Relaxed structures from a DFT study of atomic H adsorbed on Mo(110) precovered with 1.7 C6H6 per nm²

They can include metastable forms and reference structures, such as a clean host or a free molecule. Learned potentials proposed many of the starting structures, and made any amorphous part.

A slab (C18H19Mo100), relaxed in rev-vdW-DF2 with the first 50 atoms held:
137
Lattice="13.6343 0 0 -4.5448 12.8545 0 0 0 22.5" pbc="T T F"
Mo 0 0 6
Mo 2.727 0 6
Mo 5.454 0 6
Mo 8.181 0 6
Mo 10.907 0 6
Mo -0.909 2.571 6
Mo 1.818 2.571 6
Mo 4.545 2.571 6
Mo 7.272 2.571 6
Mo 9.998 2.571 6
Mo -1.818 5.142 6
Mo 0.909 5.142 6
Mo 3.636 5.142 6
Mo 6.363 5.142 6
Mo 9.089 5.142 6
Mo -2.727 7.713 6
Mo 0 7.713 6
Mo 2.727 7.713 6
Mo 5.454 7.713 6
Mo 8.181 7.713 6
Mo -3.636 10.284 6
Mo -0.909 10.284 6
Mo 1.818 10.284 6
Mo 4.545 10.284 6
Mo 7.272 10.284 6
Mo 0.909 1.286 8.226
Mo 3.636 1.286 8.226
Mo 6.363 1.286 8.226
Mo 9.089 1.286 8.226
Mo 11.816 1.286 8.226
Mo 0 3.856 8.226
Mo 2.727 3.856 8.226
Mo 5.454 3.856 8.226
Mo 8.181 3.856 8.226
Mo 10.907 3.856 8.226
Mo -0.909 6.427 8.226
Mo 1.818 6.427 8.226
Mo 4.545 6.427 8.226
Mo 7.272 6.427 8.226
Mo 9.999 6.427 8.226
Mo -1.818 8.998 8.226
Mo 0.909 8.998 8.226
Mo 3.636 8.998 8.226
Mo 6.363 8.998 8.226
Mo 9.089 8.998 8.226
Mo -2.727 11.569 8.226
Mo 0 11.569 8.226
Mo 2.727 11.569 8.226
Mo 5.454 11.569 8.226
Mo 8.181 11.569 8.226
Mo 10.889 0.005 10.45
Mo 4.548 2.579 10.438
Mo 9.999 2.565 10.444
Mo -1.806 5.145 10.432
Mo 6.362 5.151 10.438
Mo 8.179 7.704 10.441
Mo -3.631 10.279 10.435
Mo 1.824 10.283 10.446
Mo 3.639 12.849 10.434
Mo -1.819 12.852 10.425
Mo 5.446 -0.001 10.473
Mo 13.628 0.01 10.482
Mo 1.826 2.547 10.458
Mo 7.273 2.571 10.48
Mo 12.715 2.588 10.454
Mo 0.933 5.124 10.466
Mo 3.653 5.133 10.454
Mo 9.104 5.136 10.472
Mo -0.019 7.722 10.458
Mo 2.72 7.715 10.451
Mo 5.45 7.715 10.473
Mo 10.89 7.713 10.46
Mo -0.914 10.3 10.461
Mo 4.551 10.287 10.466
Mo 7.287 10.278 10.458
Mo 6.395 1.233 12.589
Mo 0.91 1.302 12.571
Mo -0.005 3.864 12.581
Mo 8.152 3.901 12.589
Mo -0.901 6.419 12.566
Mo 4.544 6.433 12.609
Mo 7.3 6.416 12.572
Mo 10.034 6.43 12.583
Mo 1.808 6.458 12.58
Mo 0.94 8.984 12.596
Mo 3.608 9.014 12.626
Mo 6.354 8.961 12.615
Mo 0.032 11.53 12.58
Mo 5.45 11.549 12.579
Mo 2.723 11.562 12.593
Mo 8.142 11.569 12.573
Mo 3.634 1.296 12.664
Mo 9.11 1.291 12.697
Mo 11.848 1.263 12.745
Mo 10.908 3.85 12.69
Mo 2.705 3.878 12.736
Mo 5.444 3.854 12.7
Mo -1.785 8.976 12.747
Mo 9.098 9 12.688
Mo -2.707 11.542 12.659
H 4.888 8.11 13.755
C 5.179 2.023 14.618
C 9.36 3.118 14.621
C 9.289 10.749 14.605
C 2.724 2.259 14.82
C 11.816 2.907 14.848
C -3.049 11.393 14.845
C 10.371 0.872 14.9
C 3.877 1.403 14.854
H 6.046 1.377 14.877
C 11.701 1.454 14.933
C 9.194 1.687 14.883
C 5.356 3.451 14.885
C 2.852 3.708 14.923
C 10.653 3.744 14.881
H 8.485 3.756 14.874
C 4.187 4.279 14.894
C 10.308 8.511 14.866
C -1.999 9.105 14.935
C 9.129 9.325 14.88
C -1.888 10.55 14.867
H 8.399 11.369 14.854
H 1.762 1.836 15.141
H -0.866 3.346 15.172
H 4.289 5.311 15.246
H 10.217 7.47 15.202
H -0.938 10.979 15.207
H 5.728 12.691 15.244
H 3.819 0.424 15.332
H 10.707 4.735 15.335
H 8.21 8.951 15.333
H -3.015 12.369 15.335
H 12.499 0.899 15.433
H 8.29 1.321 15.372
H 6.261 3.807 15.378
H 2.054 4.274 15.408
H -1.193 8.541 15.408

A slab (C18H19Mo100), relaxed in rev-vdW-DF2 with the first 50 atoms held:
137
Lattice="13.6343 0 0 -4.5448 12.8545 0 0 0 22.5" pbc="T T F"
Mo 0 0 6
Mo 2.727 0 6
Mo 5.454 0 6
Mo 8.181 0 6
Mo 10.907 0 6
Mo -0.909 2.571 6
Mo 1.818 2.571 6
Mo 4.545 2.571 6
Mo 7.272 2.571 6
Mo 9.998 2.571 6
Mo -1.818 5.142 6
Mo 0.909 5.142 6
Mo 3.636 5.142 6
Mo 6.363 5.142 6
Mo 9.089 5.142 6
Mo -2.727 7.713 6
Mo 0 7.713 6
Mo 2.727 7.713 6
Mo 5.454 7.713 6
Mo 8.181 7.713 6
Mo -3.636 10.284 6
Mo -0.909 10.284 6
Mo 1.818 10.284 6
Mo 4.545 10.284 6
Mo 7.272 10.284 6
Mo 0.909 1.286 8.226
Mo 3.636 1.286 8.226
Mo 6.363 1.286 8.226
Mo 9.089 1.286 8.226
Mo 11.816 1.286 8.226
Mo 0 3.856 8.226
Mo 2.727 3.856 8.226
Mo 5.454 3.856 8.226
Mo 8.181 3.856 8.226
Mo 10.907 3.856 8.226
Mo -0.909 6.427 8.226
Mo 1.818 6.427 8.226
Mo 4.545 6.427 8.226
Mo 7.272 6.427 8.226
Mo 9.999 6.427 8.226
Mo -1.818 8.998 8.226
Mo 0.909 8.998 8.226
Mo 3.636 8.998 8.226
Mo 6.363 8.998 8.226
Mo 9.089 8.998 8.226
Mo -2.727 11.569 8.226
Mo 0 11.569 8.226
Mo 2.727 11.569 8.226
Mo 5.454 11.569 8.226
Mo 8.181 11.569 8.226
Mo 1.815 2.576 10.433
Mo 9.103 5.139 10.427
Mo -2.724 7.705 10.431
Mo -0.897 10.287 10.434
Mo 4.551 10.281 10.445
Mo 7.257 10.304 10.449
Mo 0.916 12.844 10.433
Mo 9.083 12.84 10.445
Mo 2.725 0.002 10.461
Mo 10.913 0.015 10.456
Mo -0.898 2.552 10.46
Mo 4.539 2.579 10.47
Mo 7.275 2.566 10.453
Mo 10.002 2.574 10.466
Mo -1.814 5.132 10.473
Mo 6.363 5.139 10.462
Mo 0.909 5.151 10.476
Mo 3.64 5.151 10.451
Mo -0.008 7.726 10.46
Mo 2.719 7.698 10.455
Mo 5.433 7.714 10.455
Mo 8.171 7.712 10.47
Mo -3.628 10.279 10.453
Mo 1.831 10.268 10.477
Mo 3.642 12.843 10.473
Mo 3.693 1.241 12.59
Mo 6.394 1.288 12.645
Mo 9.104 1.28 12.585
Mo 11.812 1.296 12.595
Mo 8.183 3.845 12.618
Mo 10.88 3.849 12.577
Mo 5.45 3.857 12.605
Mo 1.824 6.431 12.575
Mo 4.567 6.409 12.59
Mo 7.284 6.394 12.562
Mo 0.91 8.981 12.59
Mo 9.072 9.034 12.572
Mo -2.712 11.566 12.578
Mo 0.004 11.577 12.576
Mo 2.679 11.606 12.615
Mo 8.207 11.558 12.571
Mo 0.918 1.277 12.659
Mo 2.723 3.835 12.687
Mo -0.907 6.426 12.746
Mo 10.016 6.428 12.685
Mo -1.823 9.004 12.668
Mo 3.644 8.998 12.685
Mo 6.395 8.969 12.74
Mo 5.463 11.55 12.693
Mo -0.004 3.856 12.753
H 6.722 2.957 13.764
C 2.509 1.986 14.603
C 10.228 8.327 14.603
C 3.846 10.729 14.621
C 1.222 1.345 14.85
H 3.398 1.359 14.849
C 0.053 2.173 14.825
C -0.955 8.131 14.83
C 4.858 8.478 14.841
H 9.346 8.965 14.842
C 2.672 3.414 14.864
C 0.158 3.624 14.925
C 1.485 4.22 14.87
C 11.24 6.089 14.896
C -1.065 6.678 14.927
C 10.058 6.896 14.862
C -2.12 8.963 14.863
C 6.188 9.068 14.929
C 3.681 9.299 14.871
C 6.298 10.516 14.893
H 2.962 11.356 14.882
C 5.141 11.356 14.882
H 12.736 1.732 15.157
H 1.584 5.253 15.223
H 4.765 7.434 15.17
H -0.004 8.571 15.161
H 7.247 10.949 15.229
H 1.181 0.348 15.294
H 3.583 3.779 15.343
H 11.137 5.06 15.256
H 9.146 6.53 15.338
H 2.769 8.925 15.339
H -2.072 9.962 15.301
H 5.183 12.347 15.339
H 6.978 8.494 15.418
H -0.631 4.146 15.468
H -0.277 6.152 15.466

A slab (C18H19Mo100), relaxed in rev-vdW-DF2 with the first 50 atoms held:
137
Lattice="13.6343 0 0 -4.5448 12.8545 0 0 0 22.5" pbc="T T F"
Mo 0 0 6
Mo 2.727 0 6
Mo 5.454 0 6
Mo 8.181 0 6
Mo 10.907 0 6
Mo -0.909 2.571 6
Mo 1.818 2.571 6
Mo 4.545 2.571 6
Mo 7.272 2.571 6
Mo 9.998 2.571 6
Mo -1.818 5.142 6
Mo 0.909 5.142 6
Mo 3.636 5.142 6
Mo 6.363 5.142 6
Mo 9.089 5.142 6
Mo -2.727 7.713 6
Mo 0 7.713 6
Mo 2.727 7.713 6
Mo 5.454 7.713 6
Mo 8.181 7.713 6
Mo -3.636 10.284 6
Mo -0.909 10.284 6
Mo 1.818 10.284 6
Mo 4.545 10.284 6
Mo 7.272 10.284 6
Mo 0.909 1.286 8.226
Mo 3.636 1.286 8.226
Mo 6.363 1.286 8.226
Mo 9.089 1.286 8.226
Mo 11.816 1.286 8.226
Mo 0 3.856 8.226
Mo 2.727 3.856 8.226
Mo 5.454 3.856 8.226
Mo 8.181 3.856 8.226
Mo 10.907 3.856 8.226
Mo -0.909 6.427 8.226
Mo 1.818 6.427 8.226
Mo 4.545 6.427 8.226
Mo 7.272 6.427 8.226
Mo 9.999 6.427 8.226
Mo -1.818 8.998 8.226
Mo 0.909 8.998 8.226
Mo 3.636 8.998 8.226
Mo 6.363 8.998 8.226
Mo 9.089 8.998 8.226
Mo -2.727 11.569 8.226
Mo 0 11.569 8.226
Mo 2.727 11.569 8.226
Mo 5.454 11.569 8.226
Mo 8.181 11.569 8.226
Mo 2.728 -0.001 10.448
Mo -0.91 2.574 10.442
Mo 4.544 2.576 10.441
Mo 6.364 5.145 10.447
Mo -0.002 7.709 10.445
Mo 8.18 7.71 10.441
Mo -3.634 10.286 10.425
Mo 1.823 10.282 10.441
Mo 6.361 12.851 10.443
Mo 8.177 -0.001 10.453
Mo 13.62 0.005 10.47
Mo 1.807 2.576 10.46
Mo 7.27 2.575 10.459
Mo 10.012 2.557 10.455
Mo -1.813 5.145 10.461
Mo 0.911 5.14 10.456
Mo 3.641 5.142 10.453
Mo 9.088 5.146 10.456
Mo 2.709 7.716 10.458
Mo 5.458 7.71 10.456
Mo 10.891 7.729 10.462
Mo -0.898 10.272 10.468
Mo 4.546 10.291 10.459
Mo 7.292 10.274 10.459
Mo 0.915 12.84 10.46
Mo -0.908 6.469 12.55
Mo -1.822 9.006 12.545
Mo 8.191 11.566 12.543
Mo 3.637 1.307 12.586
Mo 6.368 1.329 12.588
Mo 9.081 1.259 12.554
Mo 2.77 3.844 12.569
Mo 8.178 3.794 12.576
Mo 5.427 3.863 12.612
Mo 10.893 3.854 12.641
Mo 1.83 6.39 12.564
Mo 4.511 6.408 12.556
Mo 9.993 6.41 12.636
Mo 3.642 8.991 12.64
Mo 6.352 9.006 12.634
Mo -2.726 11.565 12.566
Mo 5.498 11.578 12.553
Mo 0.93 1.28 12.653
Mo 11.812 1.272 12.725
Mo 0.013 3.868 12.718
Mo 7.255 6.42 12.714
Mo 0.901 8.982 12.717
Mo 9.104 9.013 12.721
Mo -0.006 11.595 12.651
Mo 2.73 11.592 12.721
H 6.72 2.981 13.756
C -0.305 1.271 14.789
C 0.533 2.463 14.788
C 11.297 2.692 14.785
C 12.136 3.885 14.777
C 8.756 6.389 14.779
C 9.604 7.573 14.795
C 6.742 7.835 14.782
C 2.414 8.973 14.785
C 7.59 9.018 14.796
C 3.253 10.164 14.778
C 0.389 10.405 14.789
C 1.227 11.596 14.788
C 11.899 1.39 14.94
C -0.068 3.768 14.931
C 7.325 6.522 14.922
C 9.018 8.883 14.942
C 0.984 9.099 14.934
C 2.66 11.472 14.93
H 0.145 0.337 15.14
H 1.562 2.361 15.144
H 10.266 2.795 15.134
H 11.691 4.822 15.124
H 9.187 5.447 15.128
H 10.635 7.46 15.142
H 5.711 7.942 15.13
H 2.857 8.036 15.136
H 7.152 9.958 15.145
H 4.285 10.061 15.129
H -0.643 10.513 15.134
H 0.783 12.53 15.143
H 11.344 0.599 15.443
H 0.489 4.56 15.429
H 6.759 5.729 15.413
H 0.425 8.308 15.432
H 9.585 9.673 15.434
H 3.216 12.261 15.436

A slab (C18H19Mo100), relaxed in rev-vdW-DF2 with the first 50 atoms held:
137
Lattice="13.6343 0 0 -4.5448 12.8545 0 0 0 22.5" pbc="T T F"
Mo 0 0 6
Mo 2.727 0 6
Mo 5.454 0 6
Mo 8.181 0 6
Mo 10.907 0 6
Mo -0.909 2.571 6
Mo 1.818 2.571 6
Mo 4.545 2.571 6
Mo 7.272 2.571 6
Mo 9.998 2.571 6
Mo -1.818 5.142 6
Mo 0.909 5.142 6
Mo 3.636 5.142 6
Mo 6.363 5.142 6
Mo 9.089 5.142 6
Mo -2.727 7.713 6
Mo 0 7.713 6
Mo 2.727 7.713 6
Mo 5.454 7.713 6
Mo 8.181 7.713 6
Mo -3.636 10.284 6
Mo -0.909 10.284 6
Mo 1.818 10.284 6
Mo 4.545 10.284 6
Mo 7.272 10.284 6
Mo 0.909 1.286 8.226
Mo 3.636 1.286 8.226
Mo 6.363 1.286 8.226
Mo 9.089 1.286 8.226
Mo 11.816 1.286 8.226
Mo 0 3.856 8.226
Mo 2.727 3.856 8.226
Mo 5.454 3.856 8.226
Mo 8.181 3.856 8.226
Mo 10.907 3.856 8.226
Mo -0.909 6.427 8.226
Mo 1.818 6.427 8.226
Mo 4.545 6.427 8.226
Mo 7.272 6.427 8.226
Mo 9.999 6.427 8.226
Mo -1.818 8.998 8.226
Mo 0.909 8.998 8.226
Mo 3.636 8.998 8.226
Mo 6.363 8.998 8.226
Mo 9.089 8.998 8.226
Mo -2.727 11.569 8.226
Mo 0 11.569 8.226
Mo 2.727 11.569 8.226
Mo 5.454 11.569 8.226
Mo 8.181 11.569 8.226
Mo 0.016 0.002 10.448
Mo 8.167 0.006 10.448
Mo 7.278 2.562 10.438
Mo 12.723 2.554 10.447
Mo 0.918 5.136 10.445
Mo 9.105 5.144 10.438
Mo 2.735 7.717 10.449
Mo 5.458 7.691 10.445
Mo 7.28 10.28 10.436
Mo 0.909 12.848 10.438
Mo 10.902 0.003 10.475
Mo 1.803 2.57 10.457
Mo 4.54 2.575 10.474
Mo 9.994 2.583 10.46
Mo -1.802 5.129 10.471
Mo 6.383 5.134 10.468
Mo 3.629 5.158 10.452
Mo 0.009 7.694 10.461
Mo 8.166 7.712 10.463
Mo 10.891 7.727 10.457
Mo -3.642 10.297 10.458
Mo -0.903 10.282 10.454
Mo 1.827 10.28 10.463
Mo 4.56 10.273 10.458
Mo -1.812 12.851 10.462
Mo 0.925 1.268 12.586
Mo 3.649 1.257 12.572
Mo 11.839 1.284 12.562
Mo 10.922 3.839 12.59
Mo 5.438 3.885 12.58
Mo 4.567 6.417 12.579
Mo 7.313 6.422 12.588
Mo 10.019 6.408 12.57
Mo -0.943 6.468 12.602
Mo -1.78 9 12.588
Mo 0.937 9.009 12.616
Mo 3.651 8.969 12.573
Mo -2.703 11.545 12.593
Mo 2.746 11.53 12.605
Mo -0.013 11.584 12.605
Mo 5.421 11.566 12.587
Mo 6.39 1.281 12.689
Mo 9.118 1.256 12.745
Mo 2.764 3.822 12.749
Mo 8.189 3.839 12.684
Mo 0.015 3.859 12.681
Mo 1.822 6.409 12.687
Mo 6.381 8.99 12.682
Mo 9.125 8.979 12.743
Mo 8.199 11.549 12.686
H 1.263 10.679 13.744
C 6.604 3.089 14.617
C 0.224 5.631 14.615
C 6.567 10.743 14.608
C 9.062 2.883 14.848
C 7.619 0.848 14.903
C 8.947 1.433 14.938
C 6.441 1.659 14.879
C 1.213 3.372 14.865
H 5.724 3.723 14.864
C 7.897 3.72 14.872
C 2.545 3.95 14.937
C 0.044 4.202 14.868
C 2.673 5.397 14.882
C 1.521 6.248 14.88
H -0.657 6.267 14.867
C 7.584 8.5 14.857
C 8.911 9.095 14.934
C 6.404 9.314 14.87
C 9.021 10.542 14.886
H 5.674 11.36 14.86
C 7.858 11.379 14.871
H 1.108 2.332 15.198
H 10.011 3.323 15.182
H 3.627 5.823 15.215
H 7.491 7.459 15.192
H -3.668 10.977 15.229
H 2.978 12.666 15.243
H 5.519 1.283 15.328
H -0.876 3.843 15.334
H 7.946 4.708 15.334
H 1.573 7.242 15.328
H 5.486 8.941 15.329
H 7.898 12.367 15.335
H 9.747 0.879 15.436
H 3.334 3.371 15.423
H 9.716 8.526 15.405
